Relaxed structures from a DFT study of the aqueous cleavage of the Ti-O bond of TiF3-OTi(OH)3 (a cluster model of TiO2) by HF2⁻; 3 further explicit waters

They can include metastable forms and fragments. Learned potentials proposed many of the starting structures.

The reactants' complex (5 F, 10 H, 7 O and 2 Ti atoms, charge -1, singlet), relaxed in B3LYP-D4 in a continuum of water:
24
pbc="F F F"
O 1.163 -0.355 -3.856
Ti 0.665 -0.141 -2.115
O 1.343 1.357 -1.422
O 1.182 -1.603 -1.204
O -1.197 -0.031 -1.962
Ti -2.557 -0.524 -0.968
F -3.802 -0.965 -2.241
F -3.553 0.911 -0.432
F -2.399 -2.265 -0.438
F 1.317 2.268 1.008
F -0.929 2.274 1.524
O 2.298 0.2 2.37
O -1.637 -0.199 0.89
O 0.566 -1.602 1.415
H 1.391 0.384 -4.444
H 1.37 1.705 -0.486
H 1.006 -1.689 -0.227
H -0.844 -0.759 1.124
H 2.213 0.396 3.315
H 1.973 1.011 1.907
H -1.418 0.733 1.138
H 0.108 2.294 1.292
H 1.222 -0.994 1.858
H 0.52 -2.407 1.954

The products' complex (5 F, 10 H, 7 O and 2 Ti atoms, charge -1, singlet), relaxed in B3LYP-D4 in a continuum of water:
24
pbc="F F F"
O 0.876 -1.655 -0.906
Ti 0.62 -2.065 0.847
O 1.549 -0.836 1.878
O 1.145 -3.774 1.212
O -1.117 -1.892 1.266
Ti -2.082 1.19 -1.342
F -1.109 -0.293 -2.012
F -3.625 0.649 -2.153
F -1.495 2.192 -2.77
F -2.853 2.655 -0.535
F -2.419 0.176 0.223
O -0.288 1.792 -0.387
O 2.107 0.848 -1.175
O 0.017 1.406 2.228
H 0.13 -1.214 -1.386
H 2.494 -0.663 1.735
H 1.869 -0.104 -1.115
H -1.64 -1.126 0.916
H 1.967 -4.177 0.888
H 0.585 1.481 -0.752
H -0.222 1.684 0.605
H 2.334 0.993 -2.106
H 0.621 0.623 2.192
H 0.536 2.11 2.646

An intermediate (5 F, 10 H, 7 O and 2 Ti atoms, charge -1, singlet), relaxed in B3LYP-D4 in a continuum of water:
24
pbc="F F F"
O 0.917 0.395 2.502
Ti 0.54 -0.994 1.414
O 0.495 -2.511 2.412
O 1.757 -1.044 0.074
O -1.095 -0.731 0.582
Ti -1.992 -0.22 -0.844
F -1.434 -1.516 -2.095
F -3.626 -1.051 -0.845
F -2.851 1.304 -0.174
F -0.947 0.976 -1.842
F 1.238 2.693 1.07
O 1.139 -2.348 -2.149
O 1.524 1.491 -0.942
O -1.51 3.136 1.43
H 1.066 1.287 2.108
H 0.601 -3.411 2.064
H 1.587 -1.602 -0.746
H 1.373 2.155 0.119
H 1.164 -3.315 -2.082
H 0.185 -2.117 -2.199
H 1.758 0.574 -0.644
H -1.962 2.486 0.858
H -0.557 2.978 1.284
H 0.632 1.385 -1.352

An intermediate (5 F, 10 H, 7 O and 2 Ti atoms, charge -1, singlet), relaxed in B3LYP-D4 in a continuum of water:
24
pbc="F F F"
O -0.172 3.706 -0.173
Ti 0.115 1.915 -0.387
O 1.92 1.556 -0.611
O -0.866 1.264 -1.855
O -0.415 0.97 0.963
Ti -1.075 -0.268 2.318
F 0.532 -1.273 2.136
F -2.679 0.669 2.402
F -1.823 -1.356 0.889
F -1.71 -1.524 3.541
F -0.32 0.749 3.667
O 2.325 -1.091 0.109
O 0.976 -2.279 -1.862
O -1.311 -1.232 -1.58
H -0.596 4.125 0.592
H 2.484 2.065 -1.216
H -0.793 1.651 -2.742
H -0.388 -1.699 -1.706
H 2.287 -0.145 -0.161
H 1.523 -1.884 -1.121
H -1.539 -1.298 -0.596
H 0.977 -3.237 -1.711
H -1.164 -0.232 -1.77
H 1.711 -1.151 0.874

An intermediate (5 F, 10 H, 7 O and 2 Ti atoms, charge -1, singlet), relaxed in B3LYP-D4 in a continuum of water:
24
pbc="F F F"
O 0.435 -2.184 0.801
Ti -1.083 -1.302 0.469
O -2.313 -2.353 -0.361
O -1.824 -0.685 1.996
O -0.667 0.134 -0.684
Ti 0.543 1.848 -0.434
F 1.626 3.299 -0.218
F -0.094 2.375 -2.103
F 1.047 1.031 1.182
F -0.878 2.661 0.419
F 1.92 0.877 -1.294
O -1.461 0.239 -3.213
O 2.688 -1.581 -0.475
O -0.119 0.675 3.6
H 1.313 -2.002 0.349
H -2.093 -3.167 -0.843
H -1.26 -0.237 2.684
H 2.481 -0.67 -0.783
H -1.027 0.072 -1.619
H -1.118 1.152 -3.234
H 0.426 0.863 2.806
H 3.443 -1.479 0.125
H 0.435 0.108 4.159
H -2.42 0.327 -3.329
